Relaxed structures from a DFT study of the reaction Ga(CH3)3(g) → Ga(CH3)2* + CH3* (dissociative adsorption; Ga(CH3)2 goes to the Ge atom and CH3 to the Si atom) at neighbouring atoms of two dimers in one row (bare Si and bare Ge) on otherwise H-covered Si(001)-2×1

They can include metastable forms and reference structures, such as a clean host or a free molecule. Learned potentials proposed many of the starting structures, and made any amorphous part.

A slab (C3GaGeH55Si111), relaxed in r2SCAN+rVV10 with the first 64 atoms held:
171
Lattice="15.3748 0 0 0 15.3748 0 0 0 27.5" pbc="T T F"
H 1.922 0.789 6
H 5.766 0.789 6
H 9.609 0.789 6
H 13.453 0.789 6
H 1.922 3.055 6
H 5.766 3.055 6
H 9.609 3.055 6
H 13.453 3.055 6
H 1.922 4.633 6
H 5.766 4.633 6
H 9.609 4.633 6
H 13.453 4.633 6
H 1.922 6.899 6
H 5.766 6.899 6
H 9.609 6.899 6
H 13.453 6.899 6
H 1.922 8.476 6
H 5.766 8.476 6
H 9.609 8.476 6
H 13.453 8.476 6
H 1.922 10.742 6
H 5.766 10.742 6
H 9.609 10.742 6
H 13.453 10.742 6
H 1.922 12.32 6
H 5.766 12.32 6
H 9.609 12.32 6
H 13.453 12.32 6
H 1.922 14.586 6
H 5.766 14.586 6
H 9.609 14.586 6
H 13.453 14.586 6
Si 1.922 1.922 6.968
Si 5.766 1.922 6.968
Si 9.609 1.922 6.968
Si 13.453 1.922 6.968
Si 1.922 5.766 6.968
Si 5.766 5.766 6.968
Si 9.609 5.766 6.968
Si 13.453 5.766 6.968
Si 1.922 9.609 6.968
Si 5.766 9.609 6.968
Si 9.609 9.609 6.968
Si 13.453 9.609 6.968
Si 1.922 13.453 6.968
Si 5.766 13.453 6.968
Si 9.609 13.453 6.968
Si 13.453 13.453 6.968
Si 0 1.922 8.327
Si 3.844 1.922 8.327
Si 7.687 1.922 8.327
Si 11.531 1.922 8.327
Si 0 5.766 8.327
Si 3.844 5.766 8.327
Si 7.687 5.766 8.327
Si 11.531 5.766 8.327
Si 0 9.609 8.327
Si 3.844 9.609 8.327
Si 7.687 9.609 8.327
Si 11.531 9.609 8.327
Si 0 13.453 8.327
Si 3.844 13.453 8.327
Si 7.687 13.453 8.327
Si 11.531 13.453 8.327
Si 3.875 0.001 9.683
Si 7.656 0 9.685
Si 11.563 0.001 9.684
Si 15.341 0 9.684
Si 3.877 3.844 9.684
Si 7.655 3.843 9.683
Si 11.567 3.842 9.681
Si 15.343 3.844 9.684
Si 3.876 7.687 9.683
Si 7.656 7.688 9.685
Si 11.563 7.687 9.683
Si 15.342 7.687 9.684
Si 3.879 11.53 9.686
Si 7.655 11.531 9.685
Si 11.561 11.531 9.686
Si 15.34 11.532 9.684
Si 1.921 0.002 10.958
Si 1.923 3.846 10.959
Si 9.613 3.839 10.952
Si 1.922 7.688 10.958
Si 9.612 7.689 10.959
Si 1.921 11.533 10.956
Si 9.607 11.529 10.963
Si 9.611 15.372 10.961
Si 5.764 0.002 11.123
Si 13.452 0.001 11.126
Si 5.765 3.845 11.125
Si 13.453 3.844 11.125
Si 5.764 7.686 11.123
Si 13.452 7.688 11.125
Si 5.768 11.528 11.13
Si 13.45 11.533 11.126
Si 1.921 1.923 12.274
Si 9.609 1.922 12.273
Si 1.924 5.767 12.277
Si 9.612 5.761 12.263
Si 1.919 9.612 12.271
Si 9.605 9.607 12.281
Si 1.92 13.454 12.273
Si 9.608 13.451 12.279
Si 5.764 1.923 12.526
Si 13.451 1.923 12.528
Si 5.767 5.766 12.526
Si 13.451 5.766 12.525
Si 5.769 9.602 12.53
Si 13.447 9.61 12.526
Si 5.764 13.456 12.524
Si 13.449 13.455 12.529
Si 7.804 5.775 13.75
Si 0.108 1.924 13.768
Si 3.734 1.924 13.768
Si 7.794 1.927 13.766
Si 11.42 1.923 13.769
Si 0.107 5.766 13.766
Si 3.738 5.768 13.773
Si 11.419 5.768 13.763
Si 0.105 9.612 13.763
Si 3.733 9.611 13.762
Si 7.797 9.581 13.774
Si 11.419 9.611 13.772
Si 0.107 13.455 13.766
Si 3.734 13.456 13.765
Si 7.792 13.467 13.762
Si 11.421 13.452 13.775
Si 0.717 0.001 14.987
Si 3.125 0.002 14.986
Si 8.4 0.009 14.984
Si 10.809 0.002 14.989
Si 0.717 3.846 14.987
Si 3.126 3.845 14.99
Si 10.808 3.848 14.982
Si 8.4 3.854 14.973
Si 0.71 7.69 14.982
Si 3.116 7.694 14.983
Si 8.386 7.665 15.029
Si 10.797 7.687 14.979
Si 0.715 11.532 14.984
Si 3.123 11.533 14.981
Ge 8.376 11.529 15.048
Si 10.83 11.531 15
H 0.182 0 16.381
H 3.66 0.001 16.381
H 7.865 0.009 16.379
H 11.34 0.006 16.385
H 0.182 3.845 16.381
H 3.66 3.842 16.385
H 11.338 3.85 16.38
H 7.87 3.862 16.372
H 0.179 7.691 16.378
H 3.637 7.712 16.381
H 11.35 7.68 16.368
H 0.184 11.531 16.38
H 3.658 11.534 16.377
H 11.379 11.53 16.39
H 5.612 5.876 16.775
H 6.525 11.536 16.792
C 7.613 11.533 16.862
Ga 7.609 7.443 17.288
H 7.94 10.645 17.404
H 7.938 12.42 17.405
C 6.071 6.291 17.673
H 5.311 6.842 18.232
H 6.402 5.462 18.307
H 9.384 8.949 18.435
C 8.602 8.266 18.766
H 9.075 7.467 19.344
H 7.927 8.795 19.443

A slab (C3GaGeH55Si111), relaxed in r2SCAN+rVV10 with the first 64 atoms held:
171
Lattice="15.3748 0 0 0 15.3748 0 0 0 27.5" pbc="T T F"
H 1.922 0.789 6
H 5.766 0.789 6
H 9.609 0.789 6
H 13.453 0.789 6
H 1.922 3.055 6
H 5.766 3.055 6
H 9.609 3.055 6
H 13.453 3.055 6
H 1.922 4.633 6
H 5.766 4.633 6
H 9.609 4.633 6
H 13.453 4.633 6
H 1.922 6.899 6
H 5.766 6.899 6
H 9.609 6.899 6
H 13.453 6.899 6
H 1.922 8.476 6
H 5.766 8.476 6
H 9.609 8.476 6
H 13.453 8.476 6
H 1.922 10.742 6
H 5.766 10.742 6
H 9.609 10.742 6
H 13.453 10.742 6
H 1.922 12.32 6
H 5.766 12.32 6
H 9.609 12.32 6
H 13.453 12.32 6
H 1.922 14.586 6
H 5.766 14.586 6
H 9.609 14.586 6
H 13.453 14.586 6
Si 1.922 1.922 6.968
Si 5.766 1.922 6.968
Si 9.609 1.922 6.968
Si 13.453 1.922 6.968
Si 1.922 5.766 6.968
Si 5.766 5.766 6.968
Si 9.609 5.766 6.968
Si 13.453 5.766 6.968
Si 1.922 9.609 6.968
Si 5.766 9.609 6.968
Si 9.609 9.609 6.968
Si 13.453 9.609 6.968
Si 1.922 13.453 6.968
Si 5.766 13.453 6.968
Si 9.609 13.453 6.968
Si 13.453 13.453 6.968
Si 0 1.922 8.327
Si 3.844 1.922 8.327
Si 7.687 1.922 8.327
Si 11.531 1.922 8.327
Si 0 5.766 8.327
Si 3.844 5.766 8.327
Si 7.687 5.766 8.327
Si 11.531 5.766 8.327
Si 0 9.609 8.327
Si 3.844 9.609 8.327
Si 7.687 9.609 8.327
Si 11.531 9.609 8.327
Si 0 13.453 8.327
Si 3.844 13.453 8.327
Si 7.687 13.453 8.327
Si 11.531 13.453 8.327
Si 3.875 0.001 9.683
Si 7.656 0 9.684
Si 11.564 0 9.683
Si 15.342 0 9.684
Si 3.877 3.844 9.684
Si 7.655 3.843 9.683
Si 11.566 3.842 9.681
Si 15.343 3.844 9.685
Si 3.876 7.687 9.683
Si 7.656 7.688 9.685
Si 11.563 7.688 9.683
Si 15.342 7.687 9.684
Si 3.879 11.53 9.686
Si 7.655 11.531 9.685
Si 11.561 11.531 9.686
Si 15.34 11.531 9.684
Si 1.922 0.001 10.958
Si 1.923 3.845 10.959
Si 9.613 3.841 10.952
Si 1.922 7.687 10.958
Si 9.611 7.689 10.96
Si 1.921 11.532 10.956
Si 9.607 11.529 10.964
Si 9.611 15.373 10.959
Si 5.764 0.002 11.122
Si 13.453 0.001 11.125
Si 5.765 3.845 11.125
Si 13.453 3.844 11.125
Si 5.764 7.686 11.124
Si 13.452 7.688 11.125
Si 5.768 11.529 11.13
Si 13.451 11.532 11.126
Si 1.921 1.923 12.274
Si 9.609 1.922 12.271
Si 1.924 5.766 12.277
Si 9.612 5.761 12.264
Si 1.919 9.611 12.272
Si 9.605 9.607 12.283
Si 1.921 13.453 12.274
Si 9.609 13.453 12.277
Si 5.764 1.923 12.525
Si 13.452 1.922 12.527
Si 5.767 5.766 12.527
Si 13.45 5.766 12.527
Si 5.77 9.602 12.531
Si 13.448 9.609 12.527
Si 5.765 13.457 12.524
Si 13.45 13.455 12.528
Si 0.108 1.923 13.767
Si 3.734 1.923 13.767
Si 7.795 1.927 13.764
Si 11.42 1.923 13.766
Si 0.107 5.766 13.766
Si 3.738 5.767 13.773
Si 7.804 5.776 13.752
Si 11.418 5.769 13.764
Si 0.105 9.611 13.764
Si 3.734 9.61 13.762
Si 7.797 9.582 13.776
Si 11.419 9.61 13.773
Si 0.108 13.454 13.766
Si 3.735 13.455 13.766
Si 7.793 13.468 13.76
Si 11.422 13.453 13.773
Si 0.717 0.001 14.986
Si 3.125 0.001 14.986
Si 8.401 0.009 14.982
Si 10.81 0.003 14.987
Si 0.716 3.845 14.987
Si 3.125 3.844 14.99
Si 10.81 3.846 14.981
Si 8.402 3.853 14.972
Si 0.711 7.689 14.983
Si 3.118 7.693 14.983
Si 8.381 7.667 15.033
Si 10.794 7.688 14.983
Si 0.716 11.532 14.985
Si 3.124 11.532 14.981
Ge 8.379 11.531 15.046
Si 10.832 11.532 14.996
H 0.182 0 16.381
H 3.661 0 16.381
H 7.866 0.01 16.377
H 11.341 0.006 16.383
H 0.181 3.844 16.381
H 3.657 3.839 16.385
H 11.341 3.845 16.377
H 7.872 3.856 16.37
H 0.18 7.69 16.379
H 3.642 7.711 16.382
H 11.35 7.681 16.371
H 0.185 11.531 16.381
H 3.659 11.529 16.377
H 11.379 11.532 16.387
H 5.62 5.816 16.693
H 6.551 11.514 16.817
C 7.639 11.554 16.869
Ga 7.557 7.43 17.277
H 8.009 10.696 17.429
H 7.939 12.469 17.378
C 6.062 6.205 17.61
H 6.432 5.36 18.198
H 5.282 6.696 18.196
H 9.31 8.893 18.506
C 8.441 8.303 18.795
H 7.736 8.948 19.324
H 8.764 7.534 19.502

A slab (C3GaGeH55Si111), relaxed in r2SCAN+rVV10 with the first 64 atoms held:
171
Lattice="15.3748 0 0 0 15.3748 0 0 0 27.5" pbc="T T F"
H 1.922 0.789 6
H 5.766 0.789 6
H 9.609 0.789 6
H 13.453 0.789 6
H 1.922 3.055 6
H 5.766 3.055 6
H 9.609 3.055 6
H 13.453 3.055 6
H 1.922 4.633 6
H 5.766 4.633 6
H 9.609 4.633 6
H 13.453 4.633 6
H 1.922 6.899 6
H 5.766 6.899 6
H 9.609 6.899 6
H 13.453 6.899 6
H 1.922 8.476 6
H 5.766 8.476 6
H 9.609 8.476 6
H 13.453 8.476 6
H 1.922 10.742 6
H 5.766 10.742 6
H 9.609 10.742 6
H 13.453 10.742 6
H 1.922 12.32 6
H 5.766 12.32 6
H 9.609 12.32 6
H 13.453 12.32 6
H 1.922 14.586 6
H 5.766 14.586 6
H 9.609 14.586 6
H 13.453 14.586 6
Si 1.922 1.922 6.968
Si 5.766 1.922 6.968
Si 9.609 1.922 6.968
Si 13.453 1.922 6.968
Si 1.922 5.766 6.968
Si 5.766 5.766 6.968
Si 9.609 5.766 6.968
Si 13.453 5.766 6.968
Si 1.922 9.609 6.968
Si 5.766 9.609 6.968
Si 9.609 9.609 6.968
Si 13.453 9.609 6.968
Si 1.922 13.453 6.968
Si 5.766 13.453 6.968
Si 9.609 13.453 6.968
Si 13.453 13.453 6.968
Si 0 1.922 8.327
Si 3.844 1.922 8.327
Si 7.687 1.922 8.327
Si 11.531 1.922 8.327
Si 0 5.766 8.327
Si 3.844 5.766 8.327
Si 7.687 5.766 8.327
Si 11.531 5.766 8.327
Si 0 9.609 8.327
Si 3.844 9.609 8.327
Si 7.687 9.609 8.327
Si 11.531 9.609 8.327
Si 0 13.453 8.327
Si 3.844 13.453 8.327
Si 7.687 13.453 8.327
Si 11.531 13.453 8.327
Si 3.876 0 9.683
Si 7.655 0 9.685
Si 11.563 0 9.684
Si 15.342 0 9.684
Si 3.878 3.844 9.685
Si 7.653 3.844 9.684
Si 11.56 3.843 9.683
Si 15.342 3.842 9.682
Si 3.877 7.687 9.684
Si 7.655 7.688 9.685
Si 11.562 7.686 9.683
Si 15.343 7.687 9.683
Si 3.88 11.53 9.686
Si 7.655 11.531 9.685
Si 11.562 11.532 9.683
Si 15.343 11.532 9.683
Si 1.922 -0.001 10.958
Si 9.61 -0.001 10.961
Si 1.921 3.842 10.955
Si 9.606 3.846 10.96
Si 1.922 7.687 10.957
Si 9.61 7.688 10.96
Si 1.924 11.531 10.957
Si 9.608 11.533 10.959
Si 5.764 0.001 11.125
Si 13.453 0.001 11.125
Si 5.767 3.847 11.131
Si 13.452 3.84 11.119
Si 5.765 7.686 11.127
Si 13.453 7.687 11.121
Si 5.769 11.527 11.133
Si 13.453 11.535 11.121
Si 1.921 1.921 12.274
Si 9.608 1.924 12.275
Si 1.918 5.763 12.27
Si 9.6 5.768 12.278
Si 1.924 9.61 12.273
Si 9.613 9.612 12.274
Si 1.922 13.452 12.274
Si 9.608 13.453 12.279
Si 5.765 1.923 12.528
Si 13.451 1.922 12.526
Si 5.769 5.77 12.537
Si 13.449 5.76 12.516
Si 5.772 9.601 12.536
Si 13.453 9.613 12.516
Si 5.765 13.455 12.527
Si 13.453 13.455 12.526
Si 0.107 1.921 13.766
Si 3.733 1.922 13.768
Si 7.795 1.928 13.769
Si 11.42 1.923 13.768
Si 0.101 5.76 13.757
Si 3.729 5.764 13.765
Si 7.798 5.781 13.788
Si 11.422 5.763 13.754
Si 0.104 9.612 13.758
Si 3.735 9.604 13.771
Si 7.81 9.576 13.766
Si 11.43 9.611 13.76
Si 0.108 13.452 13.766
Si 3.735 13.452 13.768
Si 7.793 13.466 13.767
Si 11.425 13.454 13.77
Si 0.716 -0.001 14.986
Si 3.124 0 14.986
Si 8.404 0.008 14.985
Si 10.812 0.002 14.988
Si 0.713 3.844 14.984
Si 3.121 3.844 14.986
Si 8.404 3.849 14.986
Si 10.813 3.848 14.984
Si 0.695 7.686 14.971
Si 3.096 7.682 14.976
Si 10.818 7.685 14.964
Si 0.715 11.529 14.985
Si 3.124 11.529 14.985
Ge 8.389 11.523 15.04
Si 10.842 11.529 14.99
Si 8.41 7.683 15.053
H 11.393 7.676 16.343
H 0.181 -0.001 16.38
H 3.66 0 16.381
H 7.87 0.009 16.381
H 11.344 0.004 16.383
H 0.177 3.846 16.378
H 3.656 3.847 16.381
H 7.876 3.845 16.386
H 11.349 3.852 16.379
H 0.164 7.686 16.367
H 3.587 7.672 16.381
H 0.181 11.527 16.38
H 3.659 11.529 16.382
H 11.39 11.529 16.381
H 6.604 11.264 16.854
C 7.667 11.506 16.877
H 7.797 12.487 17.335
Ga 7.801 7.993 17.363
H 5.367 8.733 17.478
H 8.2 10.773 17.486
H 5.481 7.013 17.803
C 5.954 7.977 18.004
H 10.038 8.987 18.177
C 9.283 8.327 18.606
H 9.779 7.376 18.82
H 5.909 8.179 19.074
H 8.927 8.747 19.548

A slab (C3GaGeH55Si111), relaxed in r2SCAN+rVV10 with the first 64 atoms held:
171
Lattice="15.3748 0 0 0 15.3748 0 0 0 27.5" pbc="T T F"
H 1.922 0.789 6
H 5.766 0.789 6
H 9.609 0.789 6
H 13.453 0.789 6
H 1.922 3.055 6
H 5.766 3.055 6
H 9.609 3.055 6
H 13.453 3.055 6
H 1.922 4.633 6
H 5.766 4.633 6
H 9.609 4.633 6
H 13.453 4.633 6
H 1.922 6.899 6
H 5.766 6.899 6
H 9.609 6.899 6
H 13.453 6.899 6
H 1.922 8.476 6
H 5.766 8.476 6
H 9.609 8.476 6
H 13.453 8.476 6
H 1.922 10.742 6
H 5.766 10.742 6
H 9.609 10.742 6
H 13.453 10.742 6
H 1.922 12.32 6
H 5.766 12.32 6
H 9.609 12.32 6
H 13.453 12.32 6
H 1.922 14.586 6
H 5.766 14.586 6
H 9.609 14.586 6
H 13.453 14.586 6
Si 1.922 1.922 6.968
Si 5.766 1.922 6.968
Si 9.609 1.922 6.968
Si 13.453 1.922 6.968
Si 1.922 5.766 6.968
Si 5.766 5.766 6.968
Si 9.609 5.766 6.968
Si 13.453 5.766 6.968
Si 1.922 9.609 6.968
Si 5.766 9.609 6.968
Si 9.609 9.609 6.968
Si 13.453 9.609 6.968
Si 1.922 13.453 6.968
Si 5.766 13.453 6.968
Si 9.609 13.453 6.968
Si 13.453 13.453 6.968
Si 0 1.922 8.327
Si 3.844 1.922 8.327
Si 7.687 1.922 8.327
Si 11.531 1.922 8.327
Si 0 5.766 8.327
Si 3.844 5.766 8.327
Si 7.687 5.766 8.327
Si 11.531 5.766 8.327
Si 0 9.609 8.327
Si 3.844 9.609 8.327
Si 7.687 9.609 8.327
Si 11.531 9.609 8.327
Si 0 13.453 8.327
Si 3.844 13.453 8.327
Si 7.687 13.453 8.327
Si 11.531 13.453 8.327
Si 3.881 0 9.687
Si 7.655 0 9.687
Si 11.567 0.002 9.683
Si 15.347 0 9.684
Si 3.869 3.842 9.679
Si 7.648 3.845 9.682
Si 11.565 3.847 9.685
Si 15.342 3.843 9.681
Si 3.875 7.688 9.681
Si 7.657 7.689 9.685
Si 11.573 7.687 9.678
Si 15.347 7.687 9.681
Si 3.872 11.533 9.682
Si 7.649 11.529 9.69
Si 11.556 11.525 9.695
Si 15.342 11.532 9.684
Si 1.919 3.839 10.959
Si 9.602 3.833 10.957
Si 1.923 7.688 10.959
Si 9.62 7.698 10.951
Si 1.921 11.533 10.961
Si 9.595 11.534 10.98
Si 1.926 15.37 10.96
Si 9.613 15.367 10.955
Si 13.457 0 11.121
Si 5.755 3.832 11.116
Si 13.456 3.839 11.123
Si 5.764 7.696 11.12
Si 13.46 7.689 11.121
Si 5.755 11.547 11.125
Si 13.455 11.538 11.125
Si 5.768 15.368 11.135
Si 1.924 1.918 12.275
Si 9.611 1.915 12.274
Si 1.92 5.763 12.27
Si 9.632 5.777 12.262
Si 1.925 9.609 12.273
Si 9.634 9.592 12.309
Si 1.93 13.452 12.283
Si 9.603 13.458 12.29
Si 5.764 1.921 12.531
Si 13.457 1.92 12.526
Si 5.73 5.762 12.498
Si 13.47 5.764 12.515
Si 5.742 9.62 12.515
Si 13.47 9.612 12.518
Si 13.453 13.461 12.527
Si 5.782 13.454 12.551
Si 7.754 5.72 13.73
Si 0.112 1.917 13.769
Si 3.734 1.915 13.772
Si 7.798 1.921 13.767
Si 11.426 1.916 13.764
Si 0.114 5.763 13.768
Si 3.723 5.762 13.772
Si 11.446 5.761 13.759
Si 0.114 9.61 13.764
Si 3.727 9.611 13.779
Si 11.465 9.654 13.784
Si 7.748 9.752 13.775
Si 3.742 13.447 13.783
Si 7.814 13.431 13.793
Si 0.109 13.454 13.765
Si 11.427 13.453 13.766
Si 8.506 7.745 14.556
Si 8.4 -0.001 14.99
Si 10.81 -0.001 14.988
Si 0.717 3.839 14.988
Si 3.125 3.837 14.99
Si 8.427 3.841 14.986
Si 10.831 3.845 14.982
Si 0.717 7.687 14.983
Si 3.124 7.685 14.994
Si 10.865 7.706 14.953
Si 0.71 11.532 14.986
Si 3.116 11.528 15.003
Si 10.829 11.553 15.013
Si 0.72 15.371 14.991
Si 3.129 15.37 14.999
Ge 8.368 11.573 15.246
H 5.64 9.455 16.253
H 0.177 -0.001 16.381
H 3.663 0.005 16.392
H 7.878 0.026 16.387
H 11.353 0.01 16.378
H 0.179 3.843 16.38
H 3.661 3.845 16.383
H 7.875 3.882 16.371
H 11.358 3.858 16.378
H 0.177 7.685 16.375
H 3.646 7.672 16.389
H 11.188 7.67 16.408
H 0.165 11.526 16.375
H 3.628 11.503 16.401
H 11.468 11.548 16.362
H 5.632 13.025 16.618
H 7.061 8.624 16.918
C 6.303 9.395 17.121
Ga 7.186 11.134 17.535
C 6.053 12.771 17.595
H 6.639 13.625 17.942
H 5.706 9.036 17.965
H 5.218 12.625 18.286
H 9.418 10.192 18.46
C 8.747 11.005 18.75
H 9.326 11.93 18.775
H 8.403 10.799 19.768
